Relaxed structures: amorphous W78Ti17N5

A learned potential made each cell by melting and quenching, and DFT then relaxed it at 0 K.

A cell of the glass, with its volume free (N4Ti17W77), relaxed in r2SCAN:
98
Lattice="11.6315 0 0 0 11.6315 0 0 0 11.6315" pbc="T T T"
W 0.565 5.578 0.073
W 4.82 11.212 0.416
W 10.314 3.679 0.836
W 7.656 2.109 0.872
W 2.203 3.4 0.991
W 9.582 0.194 1.084
W 3.061 6.082 1.057
W 3.342 8.739 1.058
W 5.97 4.539 1.238
W 6.346 9.106 1.204
W 0.19 1.686 1.328
W 9.355 8.829 1.384
W 7.589 6.656 1.468
W 0.002 10.277 1.497
Ti 4.528 1.975 1.563
W 2.303 0.156 1.904
W 0.755 7.632 2.007
W 6.882 0.003 2.376
W 10.308 6.148 2.461
W 8.483 4.281 2.57
Ti 1.122 4.897 2.739
W 5.087 7.306 2.744
W 4.158 10.262 2.909
W 3.998 4.507 3.125
W 9.104 1.815 3.208
W 6.441 2.671 3.238
N 8.401 6.216 3.363
W 1.578 9.617 3.61
W 11.608 0.458 3.681
W 2.115 2.389 3.652
W 8.15 8.209 3.733
W 9.176 10.878 3.694
W 2.639 7.038 3.835
Ti 4.543 0.913 4.04
W 10.906 3.606 4.099
Ti 6.623 5.504 4.059
W 10.666 8.773 4.073
W 6.353 9.964 4.41
N 6 7.665 4.544
W 0.233 6.506 4.851
Ti 9.187 6.003 5.242
W 2.361 11.449 5.198
W 5.052 3.449 5.292
W 8.114 3.368 5.328
Ti 7.107 0.823 5.362
W 2.075 4.528 5.4
W 4.049 8.919 5.433
W 4.538 6.23 5.504
W 9.676 1.322 5.907
W 0.54 1.996 5.928
W 1.378 8.724 6.068
Ti 11.418 10.857 6.083
W 7.125 7.726 6.24
W 8.628 10.149 6.181
W 3.096 2.237 6.37
Ti 4.564 0.259 6.698
Ti 10.721 4.426 6.821
N 8.712 4.741 6.882
W 6.675 5.139 6.898
W 10.25 8.159 6.944
W 2.439 6.696 7.075
W 5.981 9.988 7.253
W 5.926 2.59 7.628
Ti 3.979 4.734 7.708
W 1.326 3.669 7.968
W 3.35 9.684 7.955
W 1.742 0.45 8.317
Ti 7.753 0.516 8.345
W 10.874 1.813 8.299
Ti 5.329 7.297 8.259
Ti 8.456 3.33 8.38
W 8.787 6.339 8.388
W 10.221 10.89 8.383
W 8.038 9.077 8.589
W 0.712 9.382 8.581
Ti 0.108 6.733 8.836
W 3.574 2.502 8.974
N 6.657 10.613 9.153
W 4.832 0.101 9.35
W 6.049 4.821 9.515
W 10.561 4.414 9.703
W 2.262 5.226 9.803
Ti 2.936 7.715 9.944
Ti 5.3 9.24 10.169
W 6.327 2.26 10.294
W 0.769 2.726 10.449
W 9.401 1.723 10.501
W 9.887 9.716 10.64
W 2.604 10.291 10.581
W 0.282 11.629 10.616
W 7.659 7.688 10.669
Ti 2.853 1.27 11.097
W 4.173 4.005 11.092
W 8.129 4.517 11.085
W 0.513 8.471 11.135
W 7.481 10.846 11.082
W 9.96 6.687 11.302
W 5.284 6.818 11.419

A cell of the glass, with its volume free (N6Ti17W79), relaxed in r2SCAN:
102
Lattice="11.764 0 0 0 11.764 0 0 0 11.764" pbc="T T T"
W 6.691 9.872 0.069
W 1.08 6.06 0.172
W 2.616 8.187 0.569
N 7.151 2.279 0.866
W 3.957 5.244 0.929
W 6.501 5.766 0.852
Ti 8.659 7.197 0.93
W 5.827 0.804 0.962
W 8.641 3.62 1.031
W 3.548 2.509 1.3
W 5.08 8.053 1.27
Ti 3.882 10.592 1.315
W 11.412 8.242 1.424
W 8.469 0.681 1.536
W 11.153 11.216 1.746
W 1.847 0.609 1.869
W 1.443 3.869 1.908
W 11.027 2.183 2.034
W 8.818 9.848 2.213
W 6.119 3.457 2.301
Ti 10.907 5.181 2.325
W 2.381 6.447 2.635
W 1.486 9.664 2.643
Ti 6.938 7.943 3.019
W 6.036 10.539 3.1
W 8.078 5.354 3.209
W 4.892 1.287 3.349
W 9.598 7.54 3.47
W 3.906 8.647 3.48
W 8.935 2.892 3.633
W 5.286 6.008 3.587
Ti 3.802 4.002 3.815
W 9.793 0.393 4.033
W 2.147 2.042 4.003
W 3.234 11.211 4.008
W 10.906 9.726 4.125
W 0.485 7.365 4.215
W 0.581 0.052 4.492
W 11.415 2.899 4.53
W 7.28 0.563 4.732
W 6.531 3.339 4.823
W 1.408 4.948 4.855
W 8.087 9.65 4.851
W 10.442 5.583 5.163
W 3.224 6.69 5.436
W 1.995 9.245 5.379
W 7.844 6.846 5.489
W 5.066 10.74 5.711
Ti 5.491 8.055 5.81
W 4.708 1.697 5.98
W 10.376 8.153 6.144
W 9.016 1.998 6.231
W 8.386 4.479 6.319
W 2.275 2.862 6.391
W 2.392 0.164 6.548
Ti 4.981 4.704 6.47
W 9.612 10.957 6.74
W 11.588 4.037 6.927
Ti 11.513 1.222 7.077
W 0.832 7.01 7.134
W 0.377 10.137 7.277
W 7.005 11.606 7.252
W 7.993 8.779 7.397
W 6.743 2.848 7.825
W 2.869 9.237 7.849
W 2.592 4.927 7.852
Ti 9.707 6.238 8.042
W 4.3 7.084 7.983
W 6.86 6.317 8.114
Ti 4.357 11.539 8.197
N 8.041 4.541 8.386
W 3.939 2.447 8.592
W 8.772 1.112 8.676
W 5.862 9.249 8.743
W 10.312 8.84 8.769
Ti 9.777 3.459 8.853
W 1.094 2.476 9.025
W 1.828 11.504 9.146
W 0.446 5.342 9.266
W 4.909 4.828 9.525
W 11.008 11.38 9.498
N 5.808 2.826 9.575
Ti 8.239 10.647 9.577
N 10.245 5.243 9.875
Ti 6.064 0.687 10.007
W 2.829 6.658 10.011
W 8.083 7.953 10.034
W 0.882 8.573 9.97
Ti 8.218 5.064 10.392
Ti 3.881 9.747 10.406
W 5.599 7.224 10.557
N 9.185 3.179 10.81
Ti 2.521 3.808 10.759
W 10.51 6.949 10.921
W 3.419 0.879 10.958
W 9.891 1.355 11.254
W 0.779 1.536 11.449
N 4.988 11.222 11.433
Ti 5.739 3.235 11.464
W 11.188 3.964 11.458
W 9.868 9.722 11.505
W 1.332 10.55 11.702

A cell of the glass, with its volume free (N4Ti17W77), relaxed in r2SCAN:
98
Lattice="11.6475 0 0 0 11.6475 0 0 0 11.6475" pbc="T T T"
W 9.563 7.06 0.065
W 6.959 8.066 0.252
W 5.064 3.92 0.409
Ti 0.255 3.088 0.574
W 0.272 5.919 0.552
Ti 0.018 8.789 0.588
W 11.246 11.484 0.744
W 6.775 10.568 0.82
W 8.735 0.879 1.045
W 6.193 1.568 1.123
W 4.344 9.004 1.195
W 9.684 4.57 1.336
W 3.277 2.101 1.36
W 2.704 4.994 1.617
W 7.166 4.009 1.866
W 2.428 10.933 1.886
Ti 9.191 9.51 2.048
W 7.793 6.601 2.191
W 2.005 7.649 2.2
W 0.907 1.372 2.484
W 5.1 6.604 2.457
W 10.669 7.302 2.732
W 4.974 11.506 2.668
W 0.289 9.873 2.881
Ti 4.725 3.467 3.038
Ti 6.439 9.055 3.069
W 10.226 0.524 3.237
Ti 0.437 5.297 3.34
W 7.607 11.49 3.444
Ti 8.396 2.555 3.453
W 2.044 3.327 3.745
W 3.495 9.222 3.827
W 9.095 5.069 3.895
N 8.279 9.619 3.967
W 3.201 6.002 4.204
W 3.302 0.978 4.274
W 8.637 7.676 4.43
W 6.343 4.845 4.619
Ti 11.019 2.883 4.819
W 0.745 7.949 4.848
W 0.911 11.522 4.761
W 6.115 1.845 4.908
W 5.515 7.519 4.963
Ti 10.089 10.166 5.004
W 5.249 10.715 5.277
W 4 3.547 5.631
Ti 8.59 0.956 5.748
W 10.593 5.946 5.742
W 8.44 3.795 6.023
W 1.561 4.961 6.004
W 7.531 9.642 5.981
W 1.693 2.026 6.258
W 2.853 10.469 6.265
W 2.915 7.689 6.382
N 9.895 2.416 6.52
W 7.579 6.765 6.71
W 4.944 5.599 6.949
W 9.832 8.354 6.869
W 4.23 1.154 6.955
Ti 11.125 0.862 7.094
W 0.39 9.777 7.097
W 6.118 2.859 7.434
W 5.235 8.65 7.375
W 6.747 0.087 7.503
Ti 11.003 3.916 7.519
W 0.555 6.975 7.532
W 9.388 10.828 8.043
Ti 2.829 3.442 8.233
W 8.84 2.076 8.313
W 7.772 4.633 8.467
Ti 2.144 0.393 8.562
W 2.468 9.017 8.653
W 7.659 8.976 8.747
W 4.563 10.866 8.663
W 3.247 6.322 8.846
W 9.618 6.444 8.751
W 6.268 6.775 9.122
W 0.453 2.412 9.316
W 5.225 4.407 9.508
W 0.046 10.806 9.636
W 0.556 5.266 9.658
W 0.001 8.107 9.799
N 9.486 8.082 9.916
W 4.705 1.867 10.016
W 7.16 0.151 10.096
Ti 4.824 8.824 10.223
W 9.933 4.152 10.328
W 10.032 1.151 10.361
Ti 7.463 2.815 10.633
N 7.278 9.758 10.607
W 2.667 4.107 10.819
W 9.353 9.932 10.847
W 2.312 7.322 11.069
W 2.198 9.992 11.056
W 1.835 1.146 11.161
Ti 7.415 5.458 11.213
W 4.668 6.402 11.41
W 4.367 11.491 11.479

A cell of the glass, with its volume free (N6Ti17W79), relaxed in r2SCAN:
102
Lattice="11.7513 0 0 0 11.7513 0 0 0 11.7513" pbc="T T T"
W 8.54 1.302 -0.001
W 2.999 4.897 0.299
W 2.138 9.651 0.703
W 4.662 2.848 0.788
W 1.51 2.589 0.981
Ti 7.819 4.23 0.967
W 3.992 7.763 1.121
W 9.085 8.613 1.226
W 10.884 1.099 1.357
N 9.26 2.649 1.368
W 6.231 0.723 1.619
W 6.495 9.286 1.639
W 5.268 5.516 1.738
W 9.919 6.147 1.71
W 11.32 10.144 2.036
W 0.305 7.637 2.287
W 4.434 10.624 2.272
Ti 8.589 11.074 2.343
W 0.939 5.106 2.503
W 1.664 11.621 2.487
Ti 10.56 3.643 2.608
W 3.747 1.34 2.767
W 7.582 6.941 2.926
Ti 8.398 1.873 3.023
W 3.34 3.902 3.05
N 6.777 5.001 2.967
W 5.969 3.099 3.193
W 2.511 8.968 3.168
W 3.054 6.407 3.261
W 1.109 2.208 3.457
W 5.221 8.098 3.568
W 10.836 0.327 3.972
W 8.409 4.604 4.121
W 7.178 9.838 4.291
Ti 10.674 6.015 4.443
W 9.903 9.434 4.407
W 5.945 0.696 4.714
Ti 5.479 5.54 4.75
W 0.779 10.054 4.757
Ti 1.1 7.209 4.99
W 3.616 10.841 4.961
W 10.328 2.549 5.11
W 3.696 2.508 5.239
W 0.868 4.075 5.166
W 8.576 7.224 5.399
W 8.474 0.194 5.64
W 3.546 8.056 5.598
W 1.473 0.994 5.735
W 7.377 2.851 5.743
W 3.026 5.377 6.111
W 6.277 8.12 6.111
N 5.431 2.082 6.288
W 9.746 4.507 6.618
W 10.922 11.551 6.639
W 11.26 8.466 6.704
Ti 7.232 5.37 6.798
W 6.341 10.693 6.869
W 8.795 9.543 7.019
W 4.006 0.664 7.165
W 0.452 5.663 7.187
W 1.796 10.267 7.153
W 11.741 2.521 7.492
W 2.419 3.177 7.523
Ti 5.036 3.748 7.522
W 4.834 6.524 7.644
W 9.182 2.062 7.658
Ti 6.549 1.5 7.937
W 4.263 9.458 7.898
W 9.408 6.808 7.999
Ti 2.305 7.586 7.983
N 0.772 8.889 8.338
W 1.578 0.639 8.721
Ti 6.623 8.898 8.996
Ti 11.131 10.229 8.995
W 8.4 11.435 8.957
W 10.973 4.428 9.158
W 7.094 6.356 9.175
N 5.975 3.028 9.266
W 2.345 5.203 9.272
W 11.714 7.192 9.333
W 5.191 11.39 9.425
Ti 8.008 3.672 9.531
W 3.923 2.25 9.647
W 10.653 1.283 9.801
Ti 2.092 9.815 9.828
W 9.037 8.643 9.986
W 1.317 2.898 10.217
W 4.506 7.105 10.193
Ti 5.502 4.541 10.602
W 6.239 1.583 10.761
N 7.509 5.191 10.876
W 9.456 6.02 10.894
W 2.099 7.333 11.058
W 4.612 9.602 11.161
W 7.285 10.493 11.306
W 0.691 11.615 11.343
W 9.893 10.843 11.437
W 3.278 0.505 11.64
W 10.447 3.458 11.591
W 0.336 5.422 11.614
W 11.442 8.548 11.555
Ti 6.951 7.163 11.696

A cell of the glass, with its volume free (N4Ti17W77), relaxed in r2SCAN:
98
Lattice="11.6449 0 0 0 11.6449 0 0 0 11.6449" pbc="T T T"
Ti 6.42 11.086 0.159
Ti 1.324 2.734 0.403
W 8.449 1.229 0.458
W 10.988 10.197 0.555
W 10.09 3.272 0.761
W 4.268 4.06 0.768
Ti 8.611 6.485 0.851
W 1.922 11.437 0.923
W 4.299 8.836 1.017
W 1.251 8.361 1.146
W 5.873 6.389 1.353
W 11.286 5.502 1.621
W 7.316 3.964 1.691
W 11.17 0.829 1.753
W 5.929 1.813 1.923
W 3.235 6.672 1.91
W 7.006 8.871 2.081
W 8.94 10.837 2.144
W 3.069 2.145 2.216
W 4.334 11.128 2.289
W 2.007 4.578 2.499
Ti 9.981 7.94 2.482
W 11.607 9.979 3.107
W 8.882 1.794 3.155
Ti 11.596 2.759 3.209
W 9.314 4.697 3.199
Ti 2.496 9.327 3.227
Ti 5.012 4.634 3.448
W 0.776 7.014 3.615
W 4.888 8.096 3.628
W 7.358 6.765 3.713
W 6.57 11.393 3.72
W 1.816 0.454 3.8
N 8.649 11.503 4.082
W 4.5 1.483 4.267
W 8.851 9.379 4.45
W 6.853 2.603 4.645
W 2.489 3.08 4.677
W 10.607 0.325 4.77
W 0.296 4.527 4.875
W 2.951 5.724 4.955
Ti 4.018 10.496 5.148
Ti 9.887 6.213 5.277
W 11.252 8.567 5.38
W 9.443 3.105 5.455
N 4.758 8.686 5.746
W 7.341 4.941 5.751
Ti 6.593 9.489 5.812
W 1.185 10.598 5.771
W 5.352 6.672 5.909
Ti 8.13 0.371 5.99
Ti 2.743 8.271 5.979
W 0.419 2.03 6.14
W 4.732 3.642 6.169
W 5.529 0.617 6.508
W 2.918 1.124 6.547
W 0.88 6.331 6.506
W 8.25 7.695 6.516
W 9.732 10.081 7.061
W 2.165 3.848 7.343
W 10.9 4.213 7.548
Ti 7.318 2.534 7.59
W 9.967 1.396 7.79
W 3.506 6.102 7.821
Ti 4.803 8.853 7.901
W 0.45 0.045 8.047
W 10.492 7.119 7.954
N 2.839 8.322 8.003
W 8.548 5.247 8.064
Ti 0.786 8.796 8.09
W 2.865 10.574 8.072
W 6.452 6.941 8.393
W 5.639 4.51 8.485
W 4.516 2.187 8.566
W 7.444 9.6 8.716
W 5.599 11.504 9.018
W 1.115 5.892 9.135
W 10.227 10.132 9.538
W 8.276 0.375 9.588
Ti 2.224 1.236 9.676
W 0.309 3.322 9.741
W 9.112 3.065 9.811
W 8.692 7.483 9.76
W 3.167 3.897 10.012
Ti 2.75 8.087 10.035
W 10.312 5.389 10.35
W 1.213 10.241 10.319
W 4.494 6.215 10.547
W 11.113 0.936 10.612
W 6.403 2.324 10.582
W 7.126 5.201 10.678
W 11.35 7.766 10.778
W 3.83 10.535 10.779
W 6.29 8.16 10.967
W 4.158 1.412 11.487
N 8.053 3.469 11.511
W 1.728 5.598 11.573
W 8.593 9.385 11.592

A cell of the glass, with its volume free (N6Ti17W79), relaxed in r2SCAN:
102
Lattice="11.7778 0 0 0 11.7778 0 0 0 11.7778" pbc="T T T"
Ti 7.732 0.236 0.013
N 9.998 5.64 0.001
W 10.385 10.8 0.147
W 6.114 2.612 0.179
W 11.631 8.575 0.299
N 9.719 0.941 0.417
W 11.751 1.492 0.533
W 1.665 10.533 0.554
Ti 5.126 5.446 0.737
W 2.614 6.27 0.755
W 3.659 8.69 0.841
Ti 8.722 2.584 0.93
W 4.389 11.684 0.984
W 9.462 7.203 1.158
Ti 10.568 4.291 1.443
W 6.772 7.464 1.383
W 1.546 3.799 1.664
W 7.981 9.94 1.686
W 2.304 1.118 2.15
W 9.43 0.4 2.441
W 6.623 0.798 2.421
W 4.342 2.768 2.374
Ti 1.2 8.051 2.629
Ti 6.932 3.737 2.739
W 0.329 11.203 2.655
W 5.556 9.967 2.757
N 8.105 2.059 2.886
W 10.27 9.521 3.044
W 11.736 2.093 3.121
Ti 4.123 7.751 3.156
W 2.872 10.337 3.196
Ti 2.636 5.499 3.43
W 8.947 5.572 3.4
W 8.242 8.13 3.617
W 11.681 4.708 3.71
N 4.479 5.838 3.919
W 4.427 0.791 4.015
W 6.4 6.341 4.011
W 9.403 2.963 4.073
W 7.8 10.752 4.265
W 2.381 3.022 4.383
W 10.926 7.182 4.449
W 10.214 0.255 4.917
W 4.855 4.057 4.913
W 1.419 0.651 5.084
W 0.272 10.012 5.106
W 6.745 1.636 5.256
W 1.977 8.071 5.37
W 7.566 4.407 5.474
W 4.209 6.9 5.662
W 11.656 2.629 5.792
Ti 1.213 5.518 5.787
W 6.652 8.542 5.903
W 9.646 9.23 5.918
W 2.949 10.591 5.944
Ti 5.433 10.885 5.902
W 8.524 6.782 6.024
Ti 10.264 4.868 6.117
W 4.079 1.86 6.481
W 8.054 11.041 6.831
Ti 8.764 2.192 6.9
W 11.16 7.422 7.294
Ti 10.807 0.003 7.426
W 1.952 3.593 7.451
W 6.302 3.598 7.547
W 4.132 5.075 7.494
W 3.964 8.692 7.642
W 1.023 9.691 7.674
W 6.251 6.695 7.846
W 6.268 0.891 7.889
W 2.151 6.816 7.875
W 1.672 1.124 8.003
W 10.826 2.986 8.217
W 8.446 8.322 8.316
W 3.799 11.432 8.297
W 8.527 5.112 8.432
W 0.147 5.323 8.639
W 6.112 9.724 8.699
N 11.652 1.21 8.963
W 4.154 2.542 9.113
W 10.59 9.546 9.215
W 8.144 11.277 9.378
W 7.668 2.572 9.791
W 5.757 4.713 9.947
Ti 2.849 5.146 9.898
Ti 0.622 11.273 9.917
Ti 10.054 6.858 10.048
Ti 1.32 7.955 10.001
W 10.007 1.17 10.143
W 4.414 7.357 10.083
W 5.465 0.412 10.348
W 0.977 2.916 10.31
W 7.035 7.066 10.413
W 3.513 9.927 10.398
W 9.997 3.983 10.487
W 2.676 0.848 10.823
W 8.611 9.075 11.064
N 1.907 4.406 11.511
W 0.289 5.723 11.457
W 5.991 9.746 11.531
W 3.601 3.15 11.665
W 7.903 4.952 11.766
